Relaxed structures: P4/nmm ZrS(001) on Pnma Co2Si(001)

4 cells of ZrS(001) on 3 of Co2Si(001), with [100] along [010]; the film is strained by +1.9% and +0.2% in the plane and −1.4% along its normal. The learned potential PET-MAD placed the film on the substrate, for up to three pairs of terminations. DFT then relaxed up to 6 Å on each side of the interface, with the rest of the substrate held and the rest of the film rigid, and the same atoms of each slab alone.

The interface (48 Co, 24 S, 24 Si and 24 Zr atoms), relaxed in r2SCAN+rVV10:
120
Lattice="3.6593 0 0 0 14.3931 0 0 0 43.2" pbc="T T F"
Co 0.914 1.403 6.974
Co 0.914 6.2 6.974
Co 0.914 10.998 6.974
Si 0.912 3.732 7.126
Si 0.912 8.529 7.126
Si 0.912 13.327 7.126
Co 2.743 0.183 7.89
Co 2.743 4.981 7.89
Co 2.743 9.779 7.89
Co 2.741 2.614 8.244
Co 2.741 7.412 8.244
Co 2.741 12.209 8.244
Si 0.913 1.503 9.158
Si 0.913 6.301 9.158
Si 0.913 11.098 9.158
Co 0.914 3.973 9.42
Co 0.914 8.771 9.42
Co 0.914 13.568 9.42
Co 2.743 0.811 10.261
Co 2.743 5.609 10.261
Co 2.743 10.407 10.261
Si 2.745 3.324 10.543
Si 2.745 8.122 10.543
Si 2.745 12.92 10.543
Co 0.915 2.221 11.36
Co 0.915 7.018 11.36
Co 0.915 11.816 11.36
Co 0.914 4.617 11.792
Co 0.914 9.415 11.792
Co 0.914 14.213 11.792
Si 2.744 0.953 12.558
Si 2.744 5.751 12.558
Si 2.744 10.549 12.558
Co 2.744 3.225 12.844
Co 2.744 8.023 12.844
Co 2.744 12.82 12.844
Co 0.915 1.573 13.75
Co 0.915 6.37 13.75
Co 0.915 11.168 13.75
Si 0.915 3.844 14.035
Si 0.915 8.642 14.035
Si 0.915 13.44 14.035
Co 2.744 0.2 14.814
Co 2.744 4.997 14.799
Co 2.744 9.782 14.832
Co 2.744 12.175 15.237
Co 2.744 2.6 15.26
Co 2.745 7.409 15.266
Si 0.915 6.292 16.047
Si 0.915 1.479 16.055
Si 0.915 11.027 16.068
Co 0.915 3.978 16.317
Co 0.915 13.597 16.337
Co 0.915 8.745 16.41
Co 2.744 5.645 17.137
Co 2.744 0.852 17.206
Co 2.744 10.411 17.245
Si 2.744 12.884 17.385
Si 2.745 3.355 17.554
Si 2.745 8.17 17.674
Co 0.915 2.219 18.428
Co 0.915 6.993 18.422
Co 0.915 11.798 18.393
Co 0.915 4.591 18.694
Co 0.915 14.246 18.839
Co 0.915 9.416 18.988
Si 2.745 5.774 19.296
Si 2.744 1.029 19.404
Si 2.745 10.643 19.5
Co 2.744 12.913 19.584
Co 2.745 3.299 19.892
Co 2.745 7.96 20.043
Zr 0.915 5.543 21.196
Zr 0.916 12.707 21.24
Zr 0.915 1.908 21.304
Zr 0.915 9.098 21.678
S 2.744 3.714 22.172
S 2.745 7.254 22.21
S 2.745 0.121 22.36
S 2.745 10.99 22.358
Zr 2.746 3.691 24.812
Zr 2.746 7.507 24.767
S 0.916 9.179 24.837
Zr 2.746 0.303 24.884
Zr 2.746 10.877 24.915
S 0.916 2.009 24.963
S 0.915 5.605 25.135
S 0.915 12.788 25.148
S 2.741 0.22 27.497
S 2.741 3.818 27.497
S 2.741 7.416 27.497
S 2.741 11.014 27.497
Zr 0.911 2.018 28.067
Zr 0.911 5.617 28.067
Zr 0.911 9.215 28.067
Zr 0.911 12.813 28.067
Zr 2.741 0.22 30.165
Zr 2.741 3.818 30.165
Zr 2.741 7.416 30.165
Zr 2.741 11.015 30.165
S 0.911 2.019 30.734
S 0.911 5.617 30.734
S 0.911 9.216 30.734
S 0.911 12.814 30.734
S 2.741 0.207 33.035
S 2.741 3.806 33.035
S 2.741 7.404 33.035
S 2.741 11.002 33.035
Zr 0.91 2.005 33.705
Zr 0.91 5.603 33.705
Zr 0.91 9.201 33.705
Zr 0.91 12.8 33.705
Zr 2.731 0.207 35.663
Zr 2.731 3.805 35.663
Zr 2.731 7.403 35.663
Zr 2.731 11.002 35.663
S 0.901 2.006 36.363
S 0.901 5.605 36.363
S 0.901 9.203 36.363
S 0.901 12.801 36.363

The strained slab of P4/nmm ZrS(001) alone (24 S and 24 Zr atoms), relaxed in r2SCAN+rVV10:
48
Lattice="3.6593 0 0 0 14.3931 0 0 0 28" pbc="T T F"
S 2.728 0.198 6.832
S 2.728 3.796 6.832
S 2.728 7.394 6.832
S 2.728 10.993 6.832
Zr 0.898 1.998 7.502
Zr 0.898 5.596 7.502
Zr 0.898 9.194 7.502
Zr 0.898 12.793 7.502
Zr 2.73 0.194 9.527
Zr 2.73 3.792 9.527
Zr 2.73 7.391 9.527
Zr 2.73 10.989 9.527
S 0.901 1.994 10.087
S 0.901 5.592 10.087
S 0.901 9.19 10.087
S 0.901 12.789 10.087
S 2.73 0.196 12.384
S 2.73 3.794 12.384
S 2.73 7.392 12.384
S 2.73 10.991 12.384
Zr 0.9 1.994 12.954
Zr 0.9 5.593 12.954
Zr 0.9 9.191 12.954
Zr 0.9 12.789 12.954
Zr 2.729 0.196 15.053
Zr 2.729 3.794 15.053
Zr 2.729 7.393 15.053
Zr 2.729 10.991 15.053
S 0.9 1.995 15.621
S 0.9 5.593 15.621
S 0.9 9.192 15.621
S 0.9 12.79 15.621
S 2.73 0.184 17.922
S 2.73 3.782 17.922
S 2.73 7.38 17.922
S 2.73 10.978 17.922
Zr 0.899 1.981 18.592
Zr 0.899 5.579 18.592
Zr 0.899 9.178 18.592
Zr 0.899 12.776 18.592
Zr 2.72 0.183 20.55
Zr 2.72 3.781 20.55
Zr 2.72 7.38 20.55
Zr 2.72 10.978 20.55
S 0.889 1.982 21.25
S 0.889 5.581 21.25
S 0.889 9.179 21.25
S 0.889 12.777 21.25
